Relaxed structures from a DFT study of interstitial B inside the layer in free-standing monolayer 2H-MoSe2

They can include metastable forms and reference structures, such as a clean host or a free molecule. Learned potentials proposed many of the starting structures, and made any amorphous part.

A slab (BMo36Se72, charge -1), relaxed in r2SCAN+rVV10:
109
Lattice="19.822 0 0 -9.911 17.1663 0 0 0 19" pbc="T T F"
Se 6.612 1.905 7.842
Se 9.908 1.905 7.843
Se 4.952 4.766 7.848
Se 8.26 4.769 7.844
Se 11.567 4.766 7.848
Se -1.651 4.88 7.764
Se 3.305 7.633 7.843
Se 6.608 7.629 7.844
Se 9.911 7.629 7.844
Se 13.215 7.633 7.843
Se -3.308 7.659 7.844
Se 0.006 7.659 7.844
Se -4.949 10.493 7.839
Se -1.651 10.5 7.838
Se 1.647 10.493 7.839
Se 4.953 10.488 7.843
Se 8.26 10.495 7.848
Se 11.567 10.488 7.842
Se -6.582 13.331 7.843
Se -3.293 13.346 7.838
Se -0.008 13.346 7.838
Se 3.281 13.332 7.844
Se -8.16 16.156 7.763
Se -4.925 16.201 7.843
Se -1.651 16.206 7.838
Se 1.624 16.202 7.844
Se 4.858 16.157 7.764
Se 0.006 1.91 7.886
Se 3.311 1.895 7.85
Se 13.209 1.895 7.851
Se 16.512 1.911 7.886
Se 1.645 4.779 7.85
Se 14.875 4.78 7.851
Se 6.594 13.353 7.85
Se 9.926 13.353 7.85
Se 8.26 16.207 7.887
B 18.173 0.952 9.501
Mo 1.67 2.87 9.5
Mo 4.963 2.853 9.5
Mo 8.26 2.861 9.5
Mo 11.557 2.854 9.5
Mo 14.849 2.871 9.501
Mo -1.651 3.106 9.501
Mo 3.301 5.731 9.5
Mo 6.608 5.722 9.5
Mo 9.912 5.722 9.5
Mo 13.218 5.731 9.5
Mo -3.282 5.76 9.501
Mo -0.02 5.76 9.5
Mo -4.959 8.598 9.5
Mo -1.651 8.607 9.5
Mo 1.657 8.598 9.5
Mo 4.956 8.583 9.5
Mo 8.26 8.583 9.5
Mo 11.563 8.583 9.5
Mo -6.595 11.432 9.5
Mo -3.298 11.446 9.5
Mo -0.003 11.446 9.5
Mo 3.293 11.432 9.5
Mo 6.599 11.442 9.5
Mo 9.921 11.442 9.5
Mo -8.214 14.304 9.5
Mo -4.933 14.293 9.5
Mo -1.651 14.3 9.5
Mo 1.632 14.293 9.5
Mo 4.912 14.304 9.5
Mo 8.26 14.286 9.5
Mo -9.695 17.042 9.5
Mo 6.394 17.043 9.501
Mo -6.583 17.129 9.5
Mo 3.281 17.129 9.501
Mo -3.287 17.162 9.5
Mo -0.015 17.162 9.5
Se 0.007 1.91 11.114
Se 3.311 1.895 11.15
Se 16.512 1.911 11.115
Se 9.926 13.353 11.15
Se 8.26 16.207 11.114
Se 6.612 1.905 11.157
Se 9.908 1.905 11.158
Se 13.209 1.895 11.151
Se 1.645 4.779 11.15
Se 4.952 4.766 11.152
Se 8.26 4.769 11.156
Se 11.567 4.766 11.153
Se 14.875 4.78 11.151
Se -1.651 4.88 11.237
Se 3.305 7.633 11.158
Se 6.608 7.629 11.156
Se 9.911 7.629 11.156
Se 13.215 7.633 11.158
Se -3.308 7.66 11.157
Se 0.006 7.659 11.157
Se -4.949 10.493 11.161
Se -1.651 10.5 11.162
Se 1.647 10.493 11.162
Se 4.953 10.488 11.158
Se 8.26 10.495 11.152
Se 11.567 10.488 11.157
Se -6.582 13.331 11.157
Se -3.294 13.346 11.162
Se -0.008 13.346 11.162
Se 3.281 13.332 11.157
Se 6.595 13.353 11.15
Se -8.159 16.156 11.237
Se -4.925 16.201 11.157
Se -1.651 16.206 11.161
Se 1.623 16.202 11.157
Se 4.858 16.156 11.237

A slab (BMo36Se72, charge -1), relaxed in HSE06:
109
Lattice="19.6876 0 0 -9.8438 17.05 0 0 0 19" pbc="T T F"
Se 9.839 1.892 7.85
Se -1.64 4.854 7.77
Se -3.286 7.61 7.849
Se 0.006 7.61 7.849
Se 3.283 7.581 7.849
Se 13.125 7.581 7.849
Se -4.916 10.422 7.846
Se -1.64 10.43 7.845
Se 1.636 10.421 7.845
Se 4.919 10.415 7.849
Se 3.256 13.238 7.849
Se -3.271 13.255 7.845
Se -0.009 13.255 7.845
Se -8.099 16.042 7.773
Se 4.82 16.042 7.771
Se -1.641 16.095 7.846
Se 1.61 16.09 7.849
Se 0.005 1.896 7.9
Se 3.289 1.88 7.858
Se 6.567 1.892 7.85
Se 13.117 1.881 7.855
Se 16.402 1.895 7.898
Se 1.634 4.747 7.857
Se 4.919 4.733 7.856
Se 8.203 4.736 7.851
Se 11.488 4.733 7.855
Se 14.773 4.748 7.855
Se 6.564 7.576 7.851
Se 9.844 7.576 7.851
Se 8.204 10.422 7.855
Se 11.489 10.416 7.85
Se -6.537 13.239 7.851
Se 6.549 13.259 7.857
Se 9.859 13.26 7.858
Se -4.891 16.09 7.851
Se 8.204 16.096 7.9
B 18.049 0.946 9.499
Mo 4.929 2.833 9.501
Mo 8.203 2.841 9.501
Mo 11.477 2.833 9.5
Mo 1.662 2.853 9.501
Mo 14.744 2.853 9.498
Mo -1.641 3.09 9.498
Mo -3.263 5.725 9.499
Mo -0.017 5.725 9.499
Mo 3.279 5.692 9.5
Mo 6.563 5.682 9.501
Mo 9.844 5.682 9.5
Mo 13.129 5.692 9.499
Mo -4.927 8.54 9.5
Mo -1.64 8.55 9.5
Mo 1.647 8.54 9.5
Mo 4.923 8.523 9.5
Mo 8.204 8.523 9.501
Mo 11.484 8.524 9.5
Mo -6.551 11.353 9.501
Mo -3.276 11.368 9.5
Mo -0.004 11.368 9.5
Mo 3.271 11.353 9.5
Mo 6.553 11.363 9.5
Mo 9.855 11.363 9.501
Mo -8.157 14.201 9.501
Mo -4.899 14.194 9.501
Mo -1.64 14.202 9.5
Mo 1.619 14.194 9.5
Mo 4.877 14.201 9.499
Mo 8.203 14.182 9.501
Mo -9.626 16.924 9.501
Mo 6.347 16.924 9.5
Mo -6.534 17.012 9.501
Mo -3.264 17.046 9.501
Mo -0.016 17.045 9.5
Mo 3.253 17.013 9.499
Se 0.002 1.897 11.101
Se 3.289 1.881 11.145
Se 13.118 1.881 11.142
Se 16.401 1.897 11.099
Se 1.633 4.748 11.144
Se 4.918 4.733 11.146
Se 8.204 4.736 11.15
Se 11.489 4.733 11.145
Se 14.774 4.747 11.142
Se -3.286 7.609 11.15
Se 0.006 7.609 11.15
Se 6.563 7.576 11.15
Se 9.844 7.576 11.15
Se 8.204 10.423 11.146
Se 3.256 13.239 11.15
Se 6.548 13.26 11.143
Se 9.858 13.26 11.144
Se 1.61 16.09 11.15
Se 8.203 16.096 11.101
Se 6.567 1.892 11.152
Se 9.84 1.892 11.151
Se -1.641 4.853 11.227
Se 3.282 7.581 11.151
Se 13.125 7.581 11.15
Se -4.916 10.421 11.155
Se -1.64 10.429 11.155
Se 1.636 10.421 11.154
Se 4.919 10.415 11.151
Se 11.489 10.415 11.151
Se -6.536 13.239 11.151
Se -3.271 13.254 11.156
Se -0.009 13.254 11.155
Se -8.1 16.042 11.23
Se 4.819 16.042 11.228
Se -4.89 16.09 11.151
Se -1.64 16.095 11.155

A slab (BMo36Se72, charge -2, net moment 1 μB), relaxed in r2SCAN+rVV10:
109
Lattice="19.822 0 0 -9.911 17.1663 0 0 0 19" pbc="T T F"
Se -7.956 16.018 7.543
Se -4.722 16.122 7.746
Se -6.488 13.264 7.805
Se 3.228 1.894 7.88
Se 6.612 1.891 7.883
Se 9.923 1.903 7.922
Se -0.155 2.029 7.936
Se 1.601 4.778 7.928
Se 4.928 4.752 7.883
Se 8.252 4.762 7.903
Se 11.559 4.769 7.937
Se -3.306 7.647 7.937
Se -0.004 7.64 7.928
Se 3.294 7.626 7.904
Se 6.599 7.621 7.896
Se 9.907 7.628 7.904
Se 13.216 7.628 7.926
Se -4.915 10.462 7.894
Se -1.615 10.473 7.911
Se 1.668 10.485 7.912
Se 4.955 10.491 7.901
Se 8.252 10.493 7.888
Se 11.575 10.488 7.886
Se -3.207 13.296 7.873
Se 0.05 13.333 7.907
Se 3.317 13.352 7.926
Se 6.591 13.372 7.919
Se 9.872 13.37 7.866
Se -1.561 16.187 7.891
Se 1.681 16.209 7.933
Se 13.215 1.916 7.967
Se 16.489 1.925 8.037
Se -1.702 4.836 7.965
Se 14.853 4.776 7.97
Se 4.943 16.227 7.953
Se 8.25 16.276 8.014
B 1.483 0.148 8.976
Mo -8.154 14.209 9.412
Mo -6.357 16.972 9.38
Mo 4.93 2.83 9.515
Mo 6.586 5.706 9.547
Mo 8.252 8.584 9.55
Mo -6.558 11.435 9.529
Mo 9.916 11.453 9.525
Mo -4.861 14.276 9.488
Mo -3.234 17.121 9.525
Mo 8.247 2.849 9.554
Mo 1.506 2.896 9.597
Mo 11.543 2.865 9.599
Mo 14.827 2.888 9.645
Mo 3.293 5.718 9.555
Mo 9.892 5.727 9.569
Mo 13.194 5.74 9.601
Mo -3.338 5.784 9.622
Mo -0.022 5.769 9.606
Mo -4.955 8.6 9.582
Mo -1.643 8.599 9.59
Mo 1.657 8.588 9.573
Mo 4.954 8.578 9.553
Mo 11.556 8.594 9.558
Mo -3.266 11.421 9.557
Mo 0.025 11.438 9.574
Mo 3.313 11.436 9.571
Mo 6.604 11.444 9.555
Mo -1.598 14.281 9.554
Mo 1.667 14.294 9.585
Mo 4.942 14.305 9.597
Mo 8.232 14.311 9.575
Mo 0.025 17.157 9.578
Mo 3.286 17.163 9.615
Mo -1.693 3.001 9.678
Mo 6.529 17.135 9.667
Mo 19.442 0.376 9.821
Se -8.316 16.257 10.932
Se 3.264 1.773 11.097
Se 9.978 13.39 11.146
Se 6.575 1.876 11.177
Se 9.881 1.904 11.234
Se 4.932 4.716 11.19
Se 1.657 4.797 11.236
Se 8.23 4.759 11.209
Se 11.529 4.784 11.244
Se 3.315 7.621 11.215
Se 6.602 7.616 11.203
Se 9.897 7.645 11.213
Se 13.194 7.663 11.236
Se -4.943 10.512 11.221
Se -1.63 10.502 11.237
Se 1.671 10.486 11.233
Se 4.97 10.478 11.216
Se 8.276 10.504 11.196
Se 11.573 10.523 11.186
Se -3.267 13.335 11.195
Se 0.021 13.336 11.236
Se 3.307 13.329 11.244
Se 6.611 13.33 11.228
Se -6.56 13.368 11.151
Se -4.875 16.146 11.196
Se -1.622 16.189 11.217
Se 13.174 1.912 11.276
Se 16.472 1.931 11.297
Se 14.832 4.81 11.28
Se -1.693 4.902 11.307
Se -3.316 7.689 11.261
Se 0.013 7.666 11.254
Se 1.641 16.196 11.255
Se 4.889 16.185 11.298
Se 8.14 16.149 11.38
Se -0.068 2.169 11.457

A slab (BMo36Se72, charge -2, net moment 1 μB), relaxed in r2SCAN+rVV10:
109
Lattice="19.822 0 0 -9.911 17.1663 0 0 0 19" pbc="T T F"
Se -7.956 16.022 7.544
Se -4.718 16.125 7.741
Se -6.485 13.265 7.802
Se 3.232 1.896 7.878
Se 6.616 1.893 7.879
Se 9.928 1.905 7.919
Se -0.148 2.031 7.933
Se 1.607 4.78 7.926
Se 4.933 4.754 7.881
Se 8.257 4.763 7.901
Se 11.565 4.77 7.934
Se -3.301 7.649 7.934
Se 0.002 7.642 7.925
Se 3.3 7.628 7.901
Se 6.605 7.622 7.893
Se 9.913 7.629 7.901
Se 13.221 7.629 7.923
Se -4.91 10.464 7.89
Se -1.609 10.475 7.907
Se 1.674 10.487 7.909
Se 4.961 10.492 7.898
Se 8.257 10.493 7.885
Se 11.58 10.489 7.883
Se -3.203 13.298 7.869
Se 0.056 13.335 7.904
Se 3.323 13.354 7.923
Se 6.597 13.373 7.916
Se 9.877 13.37 7.863
Se -1.557 16.189 7.887
Se 1.686 16.211 7.929
Se 13.221 1.918 7.964
Se 16.495 1.927 8.034
Se -1.696 4.838 7.963
Se 14.858 4.778 7.968
Se 4.95 16.228 7.95
Se 8.258 16.278 8.013
B 1.489 0.156 8.975
Mo -8.15 14.211 9.409
Mo -6.352 16.975 9.377
Mo 4.934 2.832 9.513
Mo 6.592 5.707 9.544
Mo 8.258 8.585 9.547
Mo -6.553 11.437 9.526
Mo 9.922 11.453 9.522
Mo -4.857 14.278 9.483
Mo -3.229 17.123 9.521
Mo 13.203 -0.002 9.612
Mo 1.512 2.898 9.595
Mo 8.252 2.851 9.551
Mo 11.549 2.866 9.596
Mo 14.833 2.889 9.643
Mo 3.298 5.72 9.553
Mo 9.898 5.728 9.566
Mo 13.2 5.741 9.598
Mo -3.332 5.786 9.62
Mo -0.016 5.771 9.604
Mo -4.949 8.602 9.578
Mo -1.637 8.601 9.587
Mo 1.663 8.59 9.57
Mo 4.959 8.58 9.551
Mo 11.562 8.595 9.555
Mo -3.261 11.423 9.553
Mo 0.031 11.44 9.57
Mo 3.318 11.438 9.568
Mo 6.609 11.445 9.552
Mo -1.593 14.283 9.55
Mo 1.672 14.296 9.582
Mo 4.947 14.307 9.594
Mo 8.238 14.31 9.572
Mo 0.03 17.159 9.575
Mo -1.687 3.004 9.676
Mo 6.535 17.137 9.664
Mo 19.449 0.38 9.82
Se -8.311 16.26 10.929
Se 3.27 1.774 11.096
Se -6.555 13.369 11.147
Se 9.982 13.39 11.143
Se 6.58 1.877 11.174
Se 9.886 1.906 11.231
Se 4.938 4.717 11.188
Se 1.662 4.799 11.234
Se 8.236 4.76 11.207
Se 11.534 4.785 11.241
Se 3.32 7.623 11.212
Se 6.608 7.618 11.2
Se 9.903 7.646 11.211
Se 13.2 7.664 11.233
Se -4.938 10.514 11.218
Se -1.625 10.504 11.234
Se 1.676 10.489 11.23
Se 4.975 10.479 11.213
Se 8.282 10.505 11.193
Se 11.579 10.524 11.183
Se -3.262 13.337 11.19
Se 0.026 13.339 11.232
Se 3.312 13.331 11.241
Se 6.616 13.331 11.226
Se -4.87 16.148 11.192
Se -1.617 16.191 11.213
Se 13.179 1.913 11.273
Se 16.478 1.933 11.295
Se 14.838 4.811 11.278
Se -1.687 4.905 11.305
Se -3.311 7.692 11.258
Se 0.018 7.669 11.251
Se 1.647 16.198 11.252
Se 4.895 16.187 11.295
Se 8.147 16.15 11.377
Se -0.063 2.172 11.456

A slab (BMo36Se72, charge -2, net moment 3 μB), relaxed in r2SCAN+rVV10:
109
Lattice="19.822 0 0 -9.911 17.1663 0 0 0 19" pbc="T T F"
Se -4.797 16.12 7.748
Se 9.909 1.907 7.845
Se 13.187 1.915 7.84
Se 16.46 1.923 7.847
Se -0.104 1.966 7.806
Se -1.683 4.795 7.846
Se 1.629 4.802 7.801
Se 4.941 4.753 7.849
Se 8.248 4.767 7.849
Se 11.546 4.783 7.846
Se 14.842 4.787 7.846
Se -3.31 7.64 7.84
Se -0.001 7.633 7.845
Se 3.305 7.618 7.848
Se 6.608 7.63 7.849
Se 9.905 7.648 7.847
Se 13.203 7.649 7.846
Se -4.939 10.486 7.842
Se -1.628 10.472 7.84
Se 1.666 10.477 7.841
Se 4.962 10.486 7.847
Se 8.269 10.515 7.845
Se -6.53 13.339 7.807
Se -3.241 13.308 7.845
Se 0.031 13.327 7.837
Se 3.304 13.337 7.842
Se 6.589 13.352 7.839
Se -1.592 16.186 7.84
Se 1.659 16.201 7.84
Se 4.911 16.21 7.841
Se 8.145 16.214 7.776
Se 3.294 1.869 7.893
Se 6.615 1.878 7.855
Se 11.568 10.526 7.853
Se 9.922 13.423 7.878
Se -8.278 16.253 7.913
Mo 13.192 0.007 9.5
Mo 16.456 0.001 9.5
Mo 19.559 0.032 9.5
B 1.776 0.724 9.495
Mo 4.973 2.851 9.501
Mo 8.258 2.853 9.501
Mo 11.551 2.871 9.5
Mo 14.818 2.878 9.5
Mo 18.108 2.895 9.5
Mo 1.561 2.97 9.5
Mo -0.009 5.728 9.501
Mo 3.276 5.709 9.501
Mo 6.595 5.716 9.501
Mo 9.897 5.735 9.5
Mo 13.195 5.739 9.5
Mo 16.495 5.748 9.5
Mo -4.952 8.59 9.5
Mo -1.654 8.579 9.5
Mo 1.66 8.58 9.501
Mo 4.951 8.58 9.501
Mo 8.26 8.603 9.5
Mo 11.556 8.609 9.5
Mo -3.271 11.411 9.5
Mo 0.021 11.428 9.5
Mo 3.308 11.432 9.5
Mo -6.569 11.461 9.5
Mo 6.61 11.451 9.5
Mo 9.911 11.474 9.5
Mo -8.12 14.261 9.5
Mo -4.879 14.279 9.5
Mo -1.596 14.278 9.5
Mo 1.659 14.292 9.5
Mo 4.941 14.298 9.5
Mo 8.18 14.372 9.5
Mo -6.303 16.979 9.499
Mo -3.246 17.105 9.5
Mo 0.025 17.157 9.5
Se 3.294 1.868 11.108
Se 6.615 1.877 11.147
Se 11.568 10.526 11.147
Se 9.922 13.423 11.121
Se -8.278 16.253 11.085
Se 9.909 1.907 11.156
Se 13.187 1.915 11.16
Se 16.46 1.923 11.153
Se -0.103 1.965 11.195
Se -1.683 4.795 11.155
Se 1.628 4.801 11.2
Se 4.941 4.753 11.153
Se 8.248 4.767 11.152
Se 11.546 4.783 11.154
Se 14.842 4.787 11.154
Se -3.31 7.64 11.161
Se -0.001 7.633 11.156
Se 3.305 7.618 11.153
Se 6.608 7.63 11.153
Se 9.905 7.648 11.153
Se 13.203 7.649 11.154
Se -4.939 10.486 11.158
Se -1.628 10.472 11.161
Se 1.666 10.477 11.16
Se 4.963 10.486 11.154
Se 8.269 10.515 11.156
Se -6.531 13.339 11.193
Se -3.241 13.308 11.155
Se 0.031 13.327 11.164
Se 3.304 13.338 11.159
Se 6.589 13.352 11.161
Se -1.592 16.185 11.16
Se 1.659 16.201 11.16
Se 4.911 16.21 11.159
Se 8.145 16.214 11.224
Se -4.798 16.121 11.252

A slab (BMo36Se72, charge -2, net moment 1 μB), relaxed in r2SCAN+rVV10:
109
Lattice="19.822 0 0 -9.911 17.1663 0 0 0 19" pbc="T T F"
Se 4.86 16.158 7.75
Se 3.31 1.895 7.85
Se 6.611 1.907 7.845
Se 9.908 1.906 7.844
Se 1.645 4.779 7.849
Se 4.952 4.767 7.849
Se 8.261 4.769 7.846
Se 11.57 4.768 7.848
Se -1.649 4.873 7.764
Se 3.305 7.632 7.845
Se 6.609 7.631 7.846
Se 9.911 7.63 7.847
Se 13.216 7.632 7.844
Se -3.309 7.656 7.846
Se 0.005 7.655 7.846
Se -4.95 10.493 7.839
Se -1.652 10.497 7.84
Se 1.648 10.493 7.841
Se 4.954 10.488 7.843
Se 8.262 10.497 7.848
Se 11.566 10.489 7.843
Se -6.585 13.331 7.845
Se -3.296 13.346 7.841
Se -0.01 13.345 7.842
Se 3.281 13.332 7.845
Se -8.164 16.161 7.762
Se -4.929 16.203 7.845
Se -1.65 16.207 7.841
Se 1.624 16.202 7.844
Se 0.008 1.91 7.889
Se 13.21 1.891 7.855
Se 16.51 1.905 7.884
Se 14.876 4.777 7.85
Se 6.591 13.357 7.856
Se 9.924 13.356 7.852
Se 8.255 16.208 7.883
Mo 9.898 -0.002 9.5
B 18.161 0.943 9.499
Mo 1.674 2.874 9.5
Mo 4.959 2.855 9.5
Mo 8.261 2.862 9.5
Mo 11.553 2.859 9.5
Mo 14.854 2.871 9.5
Mo -1.657 3.099 9.5
Mo 3.3 5.727 9.5
Mo 6.609 5.722 9.5
Mo 9.915 5.72 9.5
Mo 13.221 5.73 9.5
Mo -3.279 5.751 9.5
Mo -0.018 5.753 9.5
Mo -4.962 8.6 9.5
Mo -1.652 8.603 9.5
Mo 1.654 8.598 9.5
Mo 4.957 8.585 9.5
Mo 8.26 8.588 9.5
Mo 11.566 8.585 9.5
Mo -6.596 11.428 9.5
Mo -3.301 11.444 9.5
Mo -0.003 11.44 9.5
Mo 3.296 11.431 9.5
Mo 6.6 11.436 9.5
Mo 9.922 11.444 9.5
Mo -8.219 14.313 9.5
Mo -4.937 14.294 9.5
Mo -1.655 14.304 9.5
Mo 1.634 14.295 9.5
Mo 4.905 14.323 9.5
Mo 8.261 14.292 9.5
Mo -9.703 17.038 9.5
Mo 6.386 17.037 9.5
Mo -6.588 17.132 9.5
Mo 3.292 17.115 9.5
Mo -3.289 17.16 9.5
Se 0.008 1.91 11.111
Se 13.21 1.891 11.145
Se 16.51 1.906 11.116
Se 14.876 4.777 11.15
Se 6.591 13.357 11.144
Se 9.924 13.356 11.148
Se 8.255 16.208 11.117
Se 3.31 1.895 11.15
Se 6.611 1.907 11.154
Se 9.908 1.906 11.156
Se 1.645 4.779 11.151
Se 4.952 4.767 11.151
Se 8.261 4.769 11.154
Se 11.57 4.768 11.152
Se -1.649 4.872 11.236
Se 3.305 7.632 11.154
Se 6.609 7.631 11.153
Se 9.911 7.63 11.153
Se 13.216 7.632 11.156
Se -3.309 7.656 11.154
Se 0.005 7.655 11.154
Se -4.95 10.493 11.161
Se -1.652 10.497 11.159
Se 1.648 10.493 11.159
Se 4.954 10.488 11.157
Se 8.262 10.497 11.152
Se 11.566 10.489 11.156
Se -6.585 13.331 11.154
Se -3.297 13.346 11.159
Se -0.01 13.345 11.158
Se 3.281 13.332 11.155
Se -8.164 16.161 11.238
Se -4.929 16.203 11.154
Se -1.651 16.207 11.159
Se 1.624 16.202 11.156
Se 4.86 16.158 11.25

A slab (BMo36Se72, net moment 1 μB), relaxed in r2SCAN+rVV10:
109
Lattice="19.822 0 0 -9.911 17.1663 0 0 0 19" pbc="T T F"
Se 8.26 15.521 7.239
Se 8.26 10.464 8.339
Se 6.522 13.302 8.319
Se 9.997 13.302 8.32
Se -0.024 1.893 8.415
Se 3.292 1.911 8.404
Se 6.603 1.909 8.393
Se 9.916 1.909 8.393
Se 13.228 1.911 8.403
Se 16.544 1.893 8.415
Se -1.651 4.758 8.417
Se 1.643 4.759 8.405
Se 4.95 4.762 8.394
Se 8.26 4.762 8.389
Se 11.57 4.762 8.393
Se 14.877 4.759 8.404
Se -3.3 7.623 8.395
Se -0.002 7.623 8.395
Se 3.297 7.619 8.386
Se 6.603 7.615 8.378
Se 9.916 7.615 8.378
Se 13.223 7.619 8.386
Se -4.946 10.486 8.378
Se -1.651 10.488 8.385
Se 1.644 10.486 8.378
Se 4.939 10.47 8.361
Se 11.581 10.47 8.361
Se -6.581 13.355 8.357
Se -3.298 13.355 8.382
Se -0.004 13.355 8.382
Se 3.278 13.355 8.357
Se -4.963 16.223 8.387
Se -1.651 16.217 8.387
Se 1.66 16.223 8.386
Se -8.296 16.251 8.397
Se 4.994 16.251 8.397
B 8.261 16.488 8.806
Mo 8.26 14.375 9.845
Mo 6.607 -0.001 10.045
Mo 9.913 -0.001 10.045
Mo 8.26 2.859 10.049
Mo 6.607 5.718 10.045
Mo 9.912 5.718 10.044
Mo -4.955 8.585 10.044
Mo -1.651 8.586 10.05
Mo 1.653 8.585 10.044
Mo 4.955 8.579 10.033
Mo 8.26 8.58 10.025
Mo 11.565 8.579 10.033
Mo -6.605 11.449 10.023
Mo -3.302 11.447 10.039
Mo 0 11.447 10.039
Mo 3.302 11.449 10.023
Mo 6.613 11.426 9.998
Mo 9.907 11.425 9.998
Mo -8.243 14.309 9.999
Mo -4.953 14.308 10.036
Mo -1.651 14.308 10.042
Mo 1.651 14.308 10.035
Mo 4.94 14.309 9.999
Mo -0.016 0.033 10.106
Mo 3.3 0 10.054
Mo 13.22 0.001 10.053
Mo 16.536 0.033 10.106
Mo -1.651 2.861 10.088
Mo 1.643 2.859 10.07
Mo 4.953 2.86 10.055
Mo 11.567 2.86 10.054
Mo 14.877 2.859 10.069
Mo -3.303 5.726 10.062
Mo 0.001 5.726 10.063
Mo 3.303 5.72 10.052
Mo 13.217 5.72 10.052
Se 6.655 13.386 11.582
Se 9.864 13.386 11.582
Se 3.304 1.902 11.715
Se 6.609 1.904 11.706
Se 9.912 1.904 11.706
Se 13.215 1.902 11.714
Se -1.651 4.784 11.727
Se 1.656 4.774 11.719
Se 4.958 4.769 11.708
Se 8.26 4.768 11.704
Se 11.562 4.769 11.708
Se 14.864 4.774 11.718
Se -3.306 7.641 11.71
Se 0.004 7.641 11.71
Se 3.308 7.636 11.701
Se 6.611 7.634 11.691
Se 9.909 7.634 11.691
Se 13.212 7.635 11.7
Se -4.962 10.499 11.692
Se -1.651 10.498 11.701
Se 1.659 10.499 11.692
Se 4.966 10.503 11.674
Se 8.26 10.5 11.671
Se 11.554 10.503 11.674
Se -6.617 13.353 11.681
Se -3.305 13.354 11.697
Se 0.003 13.354 11.696
Se 3.314 13.353 11.68
Se -8.252 16.186 11.709
Se -4.954 16.208 11.702
Se -1.651 16.212 11.701
Se 1.652 16.208 11.701
Se 4.95 16.186 11.708
Se 8.26 16.164 11.698
Se 0.002 1.926 11.761
Se 16.518 1.926 11.76

A slab (BMo36Se72, net moment 1 μB), relaxed in HSE06:
109
Lattice="19.6876 0 0 -9.8438 17.05 0 0 0 19" pbc="T T F"
Se 8.204 15.389 7.248
Se 8.204 10.39 8.344
Se 6.473 13.209 8.324
Se 9.935 13.209 8.324
Se -0.025 1.884 8.42
Se 3.269 1.899 8.41
Se 6.559 1.897 8.4
Se 9.849 1.897 8.401
Se 13.138 1.9 8.41
Se 16.432 1.885 8.42
Se -1.64 4.729 8.425
Se 1.632 4.728 8.412
Se 4.916 4.73 8.401
Se 8.204 4.73 8.397
Se 11.491 4.73 8.401
Se 14.776 4.728 8.412
Se -3.277 7.573 8.404
Se -0.003 7.573 8.404
Se 3.274 7.567 8.394
Se 6.558 7.563 8.386
Se 9.849 7.563 8.386
Se 13.134 7.567 8.394
Se -4.912 10.415 8.387
Se -1.64 10.417 8.394
Se 1.632 10.415 8.387
Se 4.905 10.398 8.368
Se 11.503 10.398 8.368
Se -6.534 13.264 8.363
Se -3.275 13.264 8.389
Se -0.005 13.264 8.39
Se 3.254 13.264 8.363
Se -8.239 16.142 8.402
Se -4.928 16.113 8.394
Se -1.64 16.108 8.394
Se 1.648 16.113 8.394
Se 4.959 16.143 8.402
B 8.203 16.378 8.791
Mo 8.204 14.272 9.842
Mo 6.562 0 10.045
Mo 9.846 0 10.046
Mo 8.204 2.84 10.049
Mo 6.562 5.679 10.045
Mo 9.845 5.679 10.045
Mo -4.922 8.527 10.045
Mo 1.642 8.527 10.045
Mo 4.92 8.521 10.034
Mo 8.204 8.522 10.024
Mo 11.487 8.521 10.034
Mo 6.569 11.348 9.996
Mo 9.839 11.347 9.996
Mo -6.56 11.372 10.023
Mo -3.28 11.37 10.04
Mo 0 11.37 10.04
Mo 3.28 11.372 10.023
Mo -8.186 14.211 9.997
Mo -4.919 14.211 10.035
Mo -1.64 14.211 10.042
Mo 1.64 14.211 10.035
Mo 4.906 14.211 9.997
Mo -0.016 0.035 10.101
Mo 3.278 0.002 10.052
Mo 13.13 0.002 10.052
Mo 16.423 0.036 10.102
Mo -1.64 2.844 10.088
Mo 1.632 2.841 10.069
Mo 4.919 2.841 10.054
Mo 11.489 2.841 10.055
Mo 14.776 2.841 10.069
Mo -3.281 5.688 10.064
Mo 0.001 5.688 10.064
Mo 3.28 5.682 10.053
Mo 13.127 5.682 10.053
Mo -1.64 8.529 10.051
Se 6.612 13.295 11.572
Se 9.796 13.295 11.572
Se 3.282 1.889 11.707
Se 6.563 1.892 11.7
Se 9.844 1.892 11.7
Se 13.126 1.889 11.707
Se 1.645 4.742 11.712
Se 4.924 4.737 11.701
Se 8.204 4.736 11.697
Se 11.484 4.737 11.702
Se 14.763 4.742 11.712
Se -1.64 4.753 11.721
Se -3.284 7.59 11.704
Se 0.004 7.59 11.704
Se 3.286 7.584 11.695
Se 6.566 7.582 11.684
Se 9.841 7.582 11.684
Se 13.122 7.584 11.695
Se -4.929 10.429 11.685
Se -1.64 10.428 11.695
Se 1.649 10.429 11.685
Se 4.934 10.432 11.666
Se 8.204 10.428 11.663
Se 11.474 10.432 11.667
Se -6.572 13.264 11.673
Se -3.283 13.264 11.69
Se 0.003 13.264 11.69
Se 3.292 13.264 11.673
Se -8.197 16.077 11.697
Se -4.921 16.099 11.694
Se -1.64 16.103 11.695
Se 1.641 16.099 11.694
Se 4.917 16.077 11.697
Se 8.204 16.05 11.68
Se 0.002 1.913 11.751
Se 16.406 1.913 11.752
